Relaxed point defects in K2GaCuLi2Se4 (Ibam)

Each is one defect in a periodic cell, named by the atoms that it adds and removes. Nearby atoms may have rearranged, and its site needn't be the most stable one. Unless it was free, the lattice is the bulk crystal's, which may come from another functional.

One Se vacancy (Cu6Ga6K12Li12Se23, charge +2), loosely relaxed in r2SCAN:
59
Lattice="0 11.6891 0 8.6879 5.8445 -6.8911 -8.6879 5.8445 -6.8911" pbc="T T T"
Se -1.234 10.462 -11.881
Se -1.46 16.101 -11.853
Se 1.536 18.913 -11.891
Li 0.04 20.293 -10.472
Li -2.852 8.896 -10.399
Cu -2.936 11.694 -10.385
Li -2.922 14.512 -10.433
Ga -2.813 17.535 -10.361
Ga 2.859 17.537 -10.395
Cu 0.012 17.568 -10.417
Li 2.859 20.5 -10.438
Li 3.025 14.619 -10.172
Li -0.163 14.896 -10.168
Ga -0.35 11.394 -9.964
Cu 3.152 11.404 -9.941
Se -1.445 18.972 -8.95
Se -4.364 10.319 -8.931
Se 1.346 10.271 -8.872
Se -1.372 13.154 -8.878
Se -4.179 16.14 -8.925
Se 1.512 16.123 -8.923
Se 4.18 18.943 -8.934
Se 4.419 13.101 -8.841
K -4.262 7.283 -7.064
K 7.034 7.313 -7.085
K -7.13 16.014 -7.074
K -7.282 10.376 -7.045
K 1.386 7.214 -6.865
K -4.283 13.081 -6.9
K 7.294 13.068 -6.947
K 4.355 16.135 -6.903
K 4.315 10.275 -6.769
K 1.515 13.111 -6.781
K -1.394 16.173 -6.804
K -1.541 10.247 -6.676
Se 1.534 4.42 -4.89
Se -4.372 4.555 -4.909
Se 4.265 7.227 -4.933
Se -1.531 7.251 -4.898
Se -4.492 10.227 -4.92
Se 4.468 13.07 -4.87
Se 1.375 10.333 -4.848
Se -1.399 13.07 -4.834
Cu 0.022 5.843 -3.468
Ga 2.892 5.84 -3.475
Ga -2.885 5.879 -3.461
Li -2.88 8.878 -3.468
Li 2.916 8.882 -3.461
Li -2.954 14.536 -3.462
Li -0.004 3.032 -3.424
Li 0.006 8.666 -3.445
Cu -2.985 11.681 -3.441
Ga 0.003 11.705 -3.392
Cu 2.905 11.703 -3.398
Li 2.918 14.493 -3.426
Se -1.56 4.474 -2.035
Se 1.548 7.246 -2.035
Se -1.406 10.304 -1.999
Se 1.38 13.097 -1.911

One Se vacancy (Cu6Ga6K12Li12Se23, charge -2), relaxed in r2SCAN:
59
Lattice="0 11.6891 0 8.6879 5.8445 -6.8911 -8.6879 5.8445 -6.8911" pbc="T T T"
Se -1.203 10.338 -11.849
Se -1.521 16.121 -11.827
Se 1.542 18.938 -11.786
Ga 0.333 11.986 -10.503
Li -2.822 8.927 -10.446
Cu -2.56 11.721 -10.387
Li 2.805 14.402 -10.388
Cu 0.012 17.545 -10.391
Ga 2.926 17.498 -10.389
Li -2.881 14.472 -10.319
Li -0.101 14.759 -10.255
Ga -2.91 17.515 -10.346
Li 0.023 20.433 -10.334
Li 2.826 8.87 -10.233
Cu 2.685 11.642 -10.181
Se -4.247 10.383 -8.952
Se 4.297 13.046 -8.901
Se -1.323 13.153 -8.866
Se -4.27 16.131 -8.916
Se 1.528 16.103 -8.949
Se -1.506 18.916 -8.948
Se 4.276 18.864 -8.942
Se 1.304 10.193 -8.752
K 7.196 7.165 -7.041
K -7.249 10.403 -6.962
K -4.362 13.128 -6.996
K -7.221 16.152 -6.993
K 1.418 7.241 -6.874
K -4.198 7.309 -6.911
K 4.207 10.227 -6.885
K 7.247 13.127 -6.919
K -1.44 16.087 -6.892
K 4.417 16.073 -6.891
K -1.46 10.404 -6.845
K 1.39 12.985 -6.744
Se -1.751 13.303 -5.174
Se 1.493 10.102 -4.969
Se -4.498 4.595 -4.851
Se -1.546 7.19 -4.871
Se 4.358 7.17 -4.906
Se -4.506 10.194 -4.938
Se 1.551 4.364 -4.818
Se 4.351 13.057 -4.802
Cu 0.003 5.784 -3.452
Ga 2.969 5.816 -3.472
Ga -2.976 5.851 -3.45
Li -0.006 8.72 -3.467
Li 2.938 8.828 -3.507
Cu -2.564 11.727 -3.498
Ga 0.059 11.847 -3.452
Li -3.029 14.546 -3.549
Li -2.967 8.854 -3.444
Li -0.032 14.53 -3.386
Cu 2.61 11.713 -3.254
Li 2.932 2.805 -3.204
Se 1.544 7.205 -2.053
Se -1.606 4.44 -2.04
Se -1.519 10.13 -1.949
Se 1.657 1.642 -1.419

One Cu vacancy (Cu5Ga6K12Li12Se24, charge -1), loosely relaxed in r2SCAN:
59
Lattice="0 11.6891 0 8.6879 5.8445 -6.8911 -8.6879 5.8445 -6.8911" pbc="T T T"
Se -1.367 10.287 -11.785
Se 1.283 13.121 -11.822
Se -1.572 16.163 -11.784
Se 1.528 18.936 -11.765
Li -0.021 14.724 -10.375
Li -2.899 8.883 -10.348
Li 2.9 9.003 -10.338
Cu -2.856 11.691 -10.339
Ga 0.07 11.691 -10.341
Li 2.899 14.372 -10.342
Li -2.899 14.498 -10.33
Ga -2.941 17.536 -10.339
Cu -0.014 17.533 -10.338
Ga 2.902 17.534 -10.341
Li -0.021 20.348 -10.304
Se -4.425 10.303 -8.894
Se 1.285 10.262 -8.857
Se -1.367 13.094 -8.894
Se -4.286 16.127 -8.887
Se 1.528 16.134 -8.913
Se -1.572 18.908 -8.893
Se 4.267 18.937 -8.906
Se 4.509 13.129 -8.849
K 4.275 10.323 -6.961
K 1.519 13.058 -6.96
K 1.376 7.258 -6.922
K 7.18 7.262 -6.889
K -7.313 10.277 -6.864
K -1.507 10.276 -6.898
K -4.267 13.102 -6.867
K 7.301 13.105 -6.9
K -1.389 16.121 -6.886
K 4.421 16.123 -6.919
K -4.413 7.215 -6.827
K -7.167 16.17 -6.825
Se -4.178 4.409 -4.937
Se 1.537 4.455 -4.901
Se -1.519 7.246 -4.886
Se 4.263 7.234 -4.893
Se -4.419 10.287 -4.883
Se 1.395 10.28 -4.9
Se -1.323 13.061 -4.889
Se 4.402 13.099 -4.899
Li 0.01 8.654 -3.45
Li -2.873 14.504 -3.48
Li 0.01 3.038 -3.445
Ga -2.966 5.846 -3.449
Cu -0.014 5.846 -3.447
Ga 2.897 5.846 -3.449
Li -2.872 8.878 -3.417
Li 2.898 8.868 -3.447
Cu -2.893 11.689 -3.449
Ga 0.05 11.691 -3.448
Cu 2.895 11.691 -3.447
Li 2.898 14.513 -3.448
Se -1.52 4.445 -2.01
Se 1.537 7.236 -1.994
Se -1.323 10.321 -2.008
Se 1.394 13.101 -1.995

One Ga vacancy (Cu6Ga5K12Li12Se24, charge -3), relaxed in r2SCAN:
59
Lattice="0 11.6891 0 8.6879 5.8445 -6.8911 -8.6879 5.8445 -6.8911" pbc="T T T"
Se 1.433 13.269 -11.985
Se -1.43 21.792 -11.987
Se -1.572 16.135 -11.745
Se 1.57 18.927 -11.734
Li -2.937 8.987 -10.392
Li 2.938 14.39 -10.392
Li -0.001 8.837 -10.333
Li 2.939 8.985 -10.281
Cu -1.273 11.684 -10.336
Cu 1.268 11.691 -10.336
Li -2.938 14.393 -10.281
Li -0.001 14.539 -10.341
Ga -2.957 17.534 -10.337
Cu -0.014 17.535 -10.336
Ga 2.964 17.532 -10.337
Se -4.536 10.247 -8.859
Se 4.534 13.132 -8.854
Se 1.569 16.138 -8.94
Se -4.353 16.166 -8.899
Se -1.572 18.932 -8.927
Se 4.36 18.901 -8.897
Se 1.431 10.109 -8.689
Se -1.43 13.272 -8.689
K 1.39 7.256 -6.952
K -1.487 10.35 -7.037
K 1.487 13.022 -7.038
K -4.414 7.26 -6.875
K 4.273 10.274 -6.908
K -4.27 13.105 -6.905
K -1.394 16.121 -6.949
K 4.418 16.117 -6.879
K -7.297 10.277 -6.832
K 7.295 13.101 -6.835
K 7.201 7.183 -6.741
K -7.2 16.2 -6.744
Se -4.153 4.401 -4.928
Se 1.524 4.448 -4.908
Se -1.513 7.232 -4.89
Se 4.151 7.288 -4.924
Se -4.327 10.319 -4.886
Se 1.314 10.279 -4.896
Se -1.322 13.101 -4.904
Se 4.335 13.057 -4.883
Li 0.001 3.045 -3.455
Li 2.847 8.882 -3.469
Li -2.846 14.499 -3.471
Ga -2.951 5.844 -3.445
Cu 0.031 5.845 -3.446
Ga 2.944 5.845 -3.445
Li 0.001 8.645 -3.437
Li -2.846 8.878 -3.42
Cu -2.789 11.688 -3.446
Ga -0.007 11.69 -3.446
Cu 2.794 11.69 -3.446
Li 2.847 14.498 -3.422
Se -1.513 4.457 -2.001
Se 1.523 7.242 -1.984
Se -1.322 10.278 -1.987
Se 1.314 13.101 -1.995

One Ga vacancy (Cu6Ga5K12Li12Se24, charge -2, atomic moments summing to 0.8 μB), relaxed in r2SCAN:
59
Lattice="0 11.6891 0 8.6879 5.8445 -6.8911 -8.6879 5.8445 -6.8911" pbc="T T T"
Se 1.358 13.255 -11.97
Se -1.365 21.801 -11.964
Se -1.563 16.146 -11.764
Se 1.56 18.923 -11.749
Li -2.915 8.962 -10.368
Li 2.914 14.409 -10.377
Li 2.914 8.968 -10.296
Cu -1.222 11.689 -10.337
Cu 1.166 11.689 -10.336
Li -2.916 14.416 -10.306
Li -0.003 14.643 -10.342
Ga -2.934 17.533 -10.337
Cu -0.012 17.534 -10.337
Ga 2.939 17.533 -10.337
Li -0.003 20.424 -10.331
Se -4.483 10.266 -8.863
Se 4.489 13.117 -8.864
Se -4.315 16.144 -8.904
Se 1.559 16.144 -8.924
Se -1.563 18.921 -8.909
Se 4.318 18.918 -8.895
Se 1.358 10.123 -8.703
Se -1.365 13.266 -8.71
K -4.406 7.248 -6.881
K 1.389 7.235 -6.91
K -7.299 10.298 -6.872
K -1.518 10.316 -6.939
K 4.281 10.285 -6.901
K -4.274 13.099 -6.897
K 1.517 13.061 -6.948
K 7.299 13.082 -6.879
K -1.389 16.14 -6.903
K 4.415 16.124 -6.885
K 7.17 7.217 -6.843
K -7.171 16.162 -6.834
Se -4.199 4.416 -4.918
Se 1.538 4.45 -4.895
Se -1.524 7.233 -4.882
Se 4.204 7.268 -4.919
Se -4.37 10.304 -4.888
Se 1.345 10.285 -4.889
Se -1.336 13.084 -4.889
Se 4.373 13.078 -4.878
Li 0.005 3.046 -3.451
Li 2.874 8.864 -3.477
Li -2.869 14.509 -3.475
Ga -2.965 5.844 -3.445
Cu 0.023 5.844 -3.446
Ga 2.968 5.844 -3.445
Li 0.005 8.643 -3.44
Li -2.869 8.869 -3.417
Cu -2.849 11.688 -3.447
Ga 0.008 11.689 -3.446
Cu 2.847 11.69 -3.445
Li 2.874 14.514 -3.414
Se -1.525 4.455 -2.009
Se 1.537 7.238 -1.996
Se -1.337 10.295 -2.003
Se 1.344 13.093 -2.002

One interstitial Se atom (Cu6Ga6K12Li12Se25, charge -2), loosely relaxed in r2SCAN:
61
Lattice="0 11.6891 0 8.6879 5.8445 -6.8911 -8.6879 5.8445 -6.8911" pbc="T T T"
Se 0.878 13.88 -12.218
Se -1.29 10.339 -11.799
Se 1.578 18.926 -11.793
Se -1.568 16.206 -11.727
Li 2.813 14.292 -10.56
Li -2.83 8.936 -10.467
Ga 2.915 17.455 -10.376
Ga -2.958 17.584 -10.361
Li 0.122 8.79 -10.305
Li 3.003 8.833 -10.281
Cu -2.507 11.768 -10.271
Li -2.965 14.561 -10.284
Cu 0.1 17.538 -10.339
Ga 0.169 12.032 -10.208
Li -0.153 14.77 -10.121
Cu 2.504 11.592 -9.728
Se -4.37 10.333 -8.988
Se -1.496 18.947 -8.996
Se 4.446 12.958 -8.888
Se 1.576 16.094 -8.881
Se -4.356 16.223 -8.925
Se 4.348 18.758 -8.913
Se -1.692 13.324 -8.611
Se 1.572 9.776 -8.505
K -4.198 7.487 -7.288
K -7.189 10.509 -7.104
K -7.289 15.93 -7.109
K 7.072 7.114 -7.008
K -1.414 10.318 -6.999
K -1.412 16.17 -6.954
K 1.404 13.005 -6.946
K 4.443 16.041 -6.889
K 1.448 7.099 -6.849
K 4.321 10.212 -6.849
K -4.316 13.095 -6.794
K 7.268 13.083 -6.835
Se -6.096 6.35 -5.194
Se -3.994 4.206 -4.898
Se 1.528 4.442 -4.886
Se -1.548 7.196 -4.938
Se 4.315 7.24 -4.905
Se -4.396 10.248 -4.938
Se 1.35 10.261 -4.91
Se -1.313 13.021 -4.868
Se 4.369 13.125 -4.938
Ga -2.875 5.738 -3.458
Cu -0.081 5.817 -3.476
Ga 2.95 5.858 -3.508
Li -0.02 8.617 -3.543
Li -2.946 8.78 -3.49
Li 2.903 8.893 -3.512
Cu -2.845 11.58 -3.49
Cu 2.828 11.716 -3.488
Li 2.884 14.507 -3.462
Li 0.019 2.996 -3.445
Ga 0.026 11.633 -3.441
Li -2.789 14.37 -3.356
Se 1.536 7.251 -2.105
Se -1.359 10.167 -2.04
Se 1.352 13.068 -2.019
Se -1.461 4.407 -1.947

One interstitial Se atom (Cu6Ga6K12Li12Se25, charge -1, atomic moments summing to 0.7 μB), loosely relaxed in r2SCAN:
61
Lattice="0 11.6891 0 8.6879 5.8445 -6.8911 -8.6879 5.8445 -6.8911" pbc="T T T"
Se 0.766 13.773 -12.115
Se -1.259 10.36 -11.792
Se 1.587 18.949 -11.809
Se -1.536 16.201 -11.719
Li 2.827 14.339 -10.576
Li -2.818 8.924 -10.44
Ga 2.914 17.488 -10.38
Li 2.966 8.874 -10.295
Cu -2.677 11.731 -10.319
Ga 0.066 11.932 -10.314
Li -2.905 14.525 -10.304
Ga -2.921 17.568 -10.347
Cu 0.132 17.558 -10.341
Li 0.098 20.437 -10.333
Li -0.122 14.843 -10.087
Cu 2.462 11.646 -9.781
Se -4.367 10.324 -8.973
Se -1.468 18.942 -8.982
Se 4.417 12.971 -8.898
Se 1.601 16.113 -8.869
Se -4.285 16.174 -8.899
Se 4.303 18.825 -8.907
Se -1.504 13.193 -8.715
Se 1.447 9.939 -8.558
K -4.17 7.45 -7.266
K -7.273 15.903 -7.158
K 7.044 7.129 -7.076
K -7.217 10.436 -7.047
K 1.442 7.164 -6.866
K -1.447 10.292 -6.907
K 1.455 13.032 -6.867
K -4.259 13.097 -6.856
K 7.273 13.06 -6.865
K 4.425 16.058 -6.902
K -1.377 16.152 -6.926
K 4.307 10.227 -6.85
Se -6.107 6.324 -5.199
Se -4.021 4.247 -4.913
Se 1.531 4.435 -4.894
Se -1.538 7.205 -4.93
Se 4.319 7.226 -4.898
Se -4.417 10.263 -4.949
Se 1.384 10.265 -4.873
Se -1.326 13.028 -4.856
Se 4.407 13.115 -4.919
Ga -2.875 5.756 -3.46
Cu -0.065 5.814 -3.477
Ga 2.934 5.841 -3.504
Li -0.01 8.613 -3.517
Li -2.952 8.793 -3.5
Li 2.93 8.872 -3.476
Cu -2.893 11.607 -3.481
Cu 2.886 11.696 -3.452
Li 2.899 14.5 -3.463
Li 0.023 3.002 -3.433
Ga 0.027 11.639 -3.433
Li -2.812 14.401 -3.365
Se 1.542 7.221 -2.083
Se -1.383 10.193 -2.051
Se -1.475 4.417 -1.954
Se 1.375 13.056 -2.008

One interstitial K atom (Cu6Ga6K13Li12Se24, charge +1), loosely relaxed in r2SCAN:
61
Lattice="0 11.6891 0 8.6879 5.8445 -6.8911 -8.6879 5.8445 -6.8911" pbc="T T T"
K 1.543 21.82 -12.354
Se -1.482 16.126 -11.776
Se -1.454 10.305 -11.624
Se 1.357 13.113 -11.607
Se 1.509 18.846 -11.594
Li -2.864 14.496 -10.371
Ga -2.824 17.563 -10.352
Li -2.928 8.866 -10.197
Cu -2.97 11.709 -10.199
Ga -0.113 11.77 -10.183
Li 2.905 14.514 -10.215
Li -0.007 14.76 -10.236
Cu -0.112 17.497 -10.193
Ga 2.947 17.476 -10.226
Li -0.061 8.606 -10.131
Li 2.988 8.793 -10.102
Cu 3.075 11.737 -10.13
Se -4.2 16.134 -8.965
Se 1.372 10.346 -8.862
Se -4.486 10.273 -8.822
Se -1.447 13.142 -8.778
Se 4.519 13.144 -8.786
Se 1.532 16.148 -8.798
Se -1.579 18.917 -8.754
Se 4.319 18.881 -8.772
K -4.45 7.211 -6.851
K 1.397 7.246 -6.86
K 7.244 7.215 -6.852
K -7.312 10.262 -6.852
K -1.541 10.288 -6.853
K -4.352 13.05 -6.856
K 1.521 13.14 -6.861
K 7.348 13.068 -6.855
K -1.427 16.121 -6.852
K 4.345 10.312 -6.847
K 4.435 16.107 -6.847
Se 1.536 4.471 -4.923
Se -1.577 7.219 -4.926
Se 4.313 7.201 -4.914
Se -4.481 10.257 -4.893
Se 1.36 10.348 -4.856
Se -1.463 13.142 -4.934
Se 4.53 13.145 -4.911
Se -4.2 4.419 -4.753
Li -0.063 8.615 -3.558
Li 2.981 8.817 -3.597
Cu 3.028 11.773 -3.598
Li -0.013 3.085 -3.497
Cu -0.064 5.821 -3.502
Ga 2.934 5.804 -3.473
Li -2.929 8.863 -3.498
Cu -2.998 11.708 -3.513
Ga -0.119 11.779 -3.533
Li 2.906 14.533 -3.501
Ga -2.839 5.868 -3.353
Li -2.864 14.489 -3.319
Se 1.514 7.181 -2.086
Se -1.454 10.322 -2.089
Se 1.347 13.135 -2.118
Se -1.479 4.448 -1.942
K 1.53 10.189 -1.345

One interstitial Cu atom (Cu7Ga6K12Li12Se24, charge +1), loosely relaxed in r2SCAN:
61
Lattice="0 11.6891 0 8.6879 5.8445 -6.8911 -8.6879 5.8445 -6.8911" pbc="T T T"
Se -1.387 10.281 -11.891
Se 1.194 13.141 -11.857
Se 1.584 18.946 -11.855
Se -1.469 16.128 -11.768
Li -0.018 20.313 -10.51
Li -2.886 8.878 -10.409
Li 2.899 8.901 -10.378
Cu -2.83 11.689 -10.379
Ga -0.137 11.693 -10.381
Li 2.898 14.473 -10.379
Ga -2.869 17.533 -10.375
Cu 0.122 17.531 -10.374
Ga 2.906 17.531 -10.376
Li -2.888 14.498 -10.343
Li -0.021 14.752 -10.24
Cu 2.924 11.669 -9.168
Se -4.404 10.304 -8.959
Se -1.468 18.938 -8.98
Se 1.203 10.248 -8.911
Se -1.39 13.094 -8.863
Se 4.6 13.136 -8.898
Se 1.586 16.117 -8.898
Se -4.256 16.151 -8.936
Se 4.216 18.958 -8.889
K -4.302 7.345 -7.179
K -7.287 16.035 -7.18
K 7.14 7.217 -7.005
K -7.286 10.299 -6.96
K -4.296 13.08 -6.961
K -1.351 16.157 -6.994
K 1.403 7.231 -6.91
K -1.543 10.312 -6.868
K 7.341 13.059 -6.864
K 4.397 16.14 -6.907
K 4.386 10.189 -6.679
K 1.409 13.181 -6.702
Se -4.099 4.412 -4.957
Se -1.497 7.245 -4.995
Se -4.475 10.263 -4.981
Se 1.518 4.454 -4.918
Se 4.284 7.228 -4.906
Se 1.36 10.301 -4.934
Se -1.429 13.088 -4.88
Se 4.433 13.071 -4.925
Cu -5.802 5.849 -4.712
Li -2.873 8.905 -3.63
Li -0.004 3.034 -3.466
Ga -2.75 5.849 -3.482
Cu -0.036 5.842 -3.489
Ga 2.895 5.844 -3.486
Li -0.004 8.655 -3.516
Li 2.896 8.875 -3.487
Cu -3.049 11.691 -3.495
Ga -0.022 11.691 -3.491
Cu 2.884 11.688 -3.485
Li 2.897 14.502 -3.486
Li -2.875 14.474 -3.351
Se 1.514 7.234 -2.059
Se -1.43 10.293 -2.105
Se -1.497 4.441 -1.981
Se 1.357 13.078 -2.044

One interstitial Ga atom (Cu6Ga7K12Li12Se24, charge +3), loosely relaxed in r2SCAN:
61
Lattice="0 11.6891 0 8.6879 5.8445 -6.8911 -8.6879 5.8445 -6.8911" pbc="T T T"
Se -0.734 10.181 -11.848
Se 1.369 13.214 -11.804
Se -1.421 16.258 -11.822
Se 1.538 18.997 -11.508
Ga 1.659 9.746 -11.323
Li -2.836 14.594 -10.464
Cu 2.785 11.832 -10.361
Li 2.863 14.619 -10.351
Ga -2.877 17.583 -10.375
Li -2.872 8.879 -10.309
Ga -0.014 11.934 -10.316
Li 0.028 14.86 -10.343
Ga 3.085 17.524 -10.177
Cu -0.147 17.544 -10.122
Li -0.105 8.531 -9.914
Cu -3.196 11.999 -9.945
Li 3.253 8.828 -9.663
Se -4.248 16.128 -9.02
Se -4.425 10.257 -8.874
Se -1.376 13.144 -8.873
Se 4.306 13.095 -8.909
Se 1.538 16.233 -8.861
Se 1.391 10.321 -8.828
Se 4.489 18.793 -8.699
Se -1.659 18.916 -8.725
K -7.151 16.095 -7.627
K -4.515 7.207 -6.964
K 7.308 7.195 -6.958
K -7.322 10.277 -7.014
K 7.293 13.087 -7.037
K -4.405 13.104 -6.885
K 4.397 16.04 -6.873
K -1.406 16.088 -6.908
K 1.403 7.201 -6.764
K -1.616 10.285 -6.833
K 1.523 13.184 -6.786
K 4.393 10.336 -6.717
Se 1.354 10.3 -4.988
Se -1.42 13.098 -4.995
Se -4.568 4.308 -4.876
Se 1.531 4.463 -4.925
Se -1.693 7.109 -4.95
Se 4.382 7.163 -4.931
Se -4.493 10.351 -4.947
Se 4.503 13.161 -4.93
Li -0.055 8.604 -3.591
Li 2.924 8.833 -3.583
Cu -2.866 11.644 -3.556
Ga -0.049 11.69 -3.562
Cu 2.916 11.707 -3.573
Li -0.028 3.043 -3.545
Cu -0.058 5.827 -3.507
Ga 2.904 5.811 -3.485
Li -2.971 8.86 -3.542
Li 2.897 14.515 -3.511
Ga -2.994 5.875 -3.398
Li -2.848 14.376 -3.431
Se -1.63 4.433 -2.091
Se 1.5 7.213 -2.107
Se -1.393 10.233 -2.128
Se 1.336 13.098 -2.14

One interstitial Ga atom (Cu6Ga7K12Li12Se24, charge +1), relaxed in r2SCAN:
61
Lattice="0 11.6891 0 8.6879 5.8445 -6.8911 -8.6879 5.8445 -6.8911" pbc="T T T"
Se -1.357 10.291 -11.886
Se -1.464 16.076 -11.827
Se 1.584 18.962 -11.828
Se 1.265 13.054 -11.652
Li 0.001 20.345 -10.458
Li -2.874 20.567 -10.497
Cu -2.816 11.697 -10.415
Li -2.914 14.461 -10.384
Ga -2.845 17.467 -10.448
Cu 0.108 17.511 -10.435
Ga -0.154 11.635 -10.258
Ga 2.851 17.574 -10.283
Li 2.849 8.831 -10.227
Li 2.778 14.619 -10.178
Li -0.069 14.73 -10.215
Cu 2.688 11.612 -10.134
Se -4.422 10.326 -9.037
Se 4.425 12.991 -8.97
Se -4.268 16.111 -9.004
Se -1.464 18.902 -9.045
Se 1.223 10.228 -8.825
Se -1.457 13.086 -8.826
Se 1.471 16.176 -8.813
Se 4.218 18.918 -8.8
K -4.37 7.386 -7.925
K 1.345 7.248 -6.878
K 7.181 7.22 -6.908
K -1.608 10.245 -6.85
K 4.267 10.207 -6.857
K -7.217 10.254 -6.881
K -4.304 13.066 -6.909
K 7.359 13.073 -6.877
K 4.376 16.118 -6.883
K -7.127 16.181 -6.919
K -1.488 16.165 -6.922
K 1.4 13.054 -6.847
Se 1.479 4.434 -4.964
Ga -4.661 7.115 -4.981
Se 4.413 13.02 -4.951
Se 4.242 7.212 -4.927
Se 1.284 10.236 -4.927
Se -1.455 13.046 -4.871
Se -1.465 7.165 -4.83
Se -4.487 10.302 -4.805
Se -4.262 4.394 -4.727
Cu 2.808 11.635 -3.566
Li 2.84 14.509 -3.595
Li -0.019 2.994 -3.515
Ga 2.839 5.855 -3.512
Li 2.872 8.845 -3.498
Ga -0.063 11.641 -3.474
Cu 0.115 5.815 -3.406
Li 0.007 8.634 -3.381
Li -2.87 8.88 -3.443
Cu -2.961 11.673 -3.368
Ga -2.696 5.709 -3.346
Li -2.888 14.414 -3.314
Se 1.323 13.063 -2.083
Se 1.556 7.236 -1.969
Se -1.388 10.273 -1.976
Se -1.421 4.359 -1.906

One interstitial Ga atom (Cu6Ga7K12Li12Se24, charge +2, atomic moments summing to 0.8 μB), loosely relaxed in r2SCAN:
61
Lattice="0 11.6891 0 8.6879 5.8445 -6.8911 -8.6879 5.8445 -6.8911" pbc="T T T"
Se -1.437 16.201 -11.795
Se -1.295 10.269 -11.674
Se 1.278 13.069 -11.693
Ga 1.473 10.07 -11.619
Se 1.51 19.011 -11.587
Cu 2.943 11.687 -10.361
Li -2.866 14.545 -10.407
Ga -2.874 17.552 -10.376
Li -2.918 8.824 -10.259
Li 2.869 14.531 -10.33
Li -0.021 14.815 -10.255
Cu -2.875 11.724 -10.225
Ga -0.193 11.88 -10.161
Cu -0.048 17.546 -10.198
Ga 2.994 17.524 -10.228
Li -0.126 8.572 -10.05
Li 3.084 8.778 -10.025
Se -4.243 16.125 -8.996
Se -4.403 10.299 -8.886
Se 1.313 10.359 -8.892
Se 4.406 13.057 -8.936
Se 1.549 16.18 -8.853
Se -1.61 18.872 -8.764
Se -1.463 13.226 -8.746
Se 4.357 18.871 -8.74
K -7.159 16.046 -7.771
K -7.302 10.298 -6.966
K 7.322 13.117 -6.955
K -4.472 7.169 -6.908
K 7.265 7.187 -6.94
K -4.378 13.124 -6.879
K 4.426 16.068 -6.876
K 1.41 7.218 -6.811
K -1.594 10.295 -6.805
K 4.378 10.315 -6.826
K 1.526 13.168 -6.809
K -1.407 16.118 -6.842
Se -1.575 7.21 -4.956
Se 1.37 10.321 -4.955
Se 1.543 4.461 -4.917
Se 4.378 7.167 -4.914
Se -4.512 10.315 -4.938
Se -1.428 13.108 -4.91
Se 4.49 13.128 -4.932
Se -4.252 4.376 -4.81
Li -0.028 8.637 -3.567
Li 2.945 8.837 -3.59
Cu 2.948 11.718 -3.556
Li 0.005 3.055 -3.486
Cu -0.052 5.837 -3.504
Ga 2.938 5.818 -3.488
Li -2.946 8.858 -3.538
Cu -2.978 11.684 -3.505
Ga -0.035 11.72 -3.532
Li 2.915 14.52 -3.494
Ga -2.825 5.839 -3.422
Li -2.834 14.457 -3.332
Se 1.53 7.214 -2.108
Se -1.416 10.282 -2.118
Se 1.372 13.104 -2.097
Se -1.493 4.449 -1.977

Se in place of one K atom (Cu6Ga6K11Li12Se25, charge +1), loosely relaxed in r2SCAN:
60
Lattice="0 11.6891 0 8.6879 5.8445 -6.8911 -8.6879 5.8445 -6.8911" pbc="T T T"
Se 1.382 13.066 -11.819
Se -1.61 16.144 -11.782
Se 1.406 19.018 -11.799
Se -1.381 10.307 -11.713
Cu -2.761 11.865 -10.511
Li 2.84 8.891 -10.354
Li 2.839 14.496 -10.354
Li -0.032 14.726 -10.438
Cu -0.073 17.547 -10.37
Ga 2.667 17.617 -10.372
Li -2.904 8.829 -10.286
Ga 0.076 11.694 -10.31
Cu 2.87 11.697 -10.346
Li -2.938 14.537 -10.324
Ga -2.949 17.52 -10.333
Li -0.033 20.36 -10.249
Se 4.214 18.848 -8.971
Se -1.359 13.081 -8.908
Se 4.395 13.129 -8.93
Se -4.316 16.094 -8.903
Se 1.469 16.118 -8.937
Se -1.575 18.905 -8.858
Se 1.392 10.291 -8.841
Se -4.457 10.472 -8.828
K -4.306 6.911 -6.9
K 1.352 7.204 -6.897
K 7.321 7.439 -6.894
Se -5.813 9.782 -6.873
K -1.437 10.294 -6.897
K 4.279 10.353 -6.898
K 7.388 12.91 -6.9
K 1.523 13.111 -6.895
K -4.47 13.246 -6.891
K -7.263 16.142 -6.902
K -1.408 16.068 -6.898
K 4.437 16.111 -6.896
Se 1.385 10.293 -4.955
Se -4.47 10.456 -4.968
Se -4.322 4.408 -4.9
Se 1.472 4.429 -4.863
Se -1.579 7.215 -4.931
Se -1.368 13.085 -4.908
Se 4.404 13.137 -4.863
Se 4.202 7.165 -4.826
Ga -2.954 5.83 -3.465
Li -0.03 8.665 -3.545
Li -2.901 8.828 -3.49
Ga 0.056 11.684 -3.488
Cu 2.885 11.699 -3.451
Li -2.943 14.542 -3.486
Li -0.037 3.032 -3.377
Cu -0.065 5.852 -3.426
Ga 2.662 5.93 -3.419
Li 2.832 8.893 -3.442
Li 2.834 14.498 -3.441
Cu -2.678 11.903 -3.214
Se -1.372 10.269 -2.053
Se -1.612 4.453 -2.023
Se 1.403 7.333 -1.986
Se 1.367 13.055 -1.997
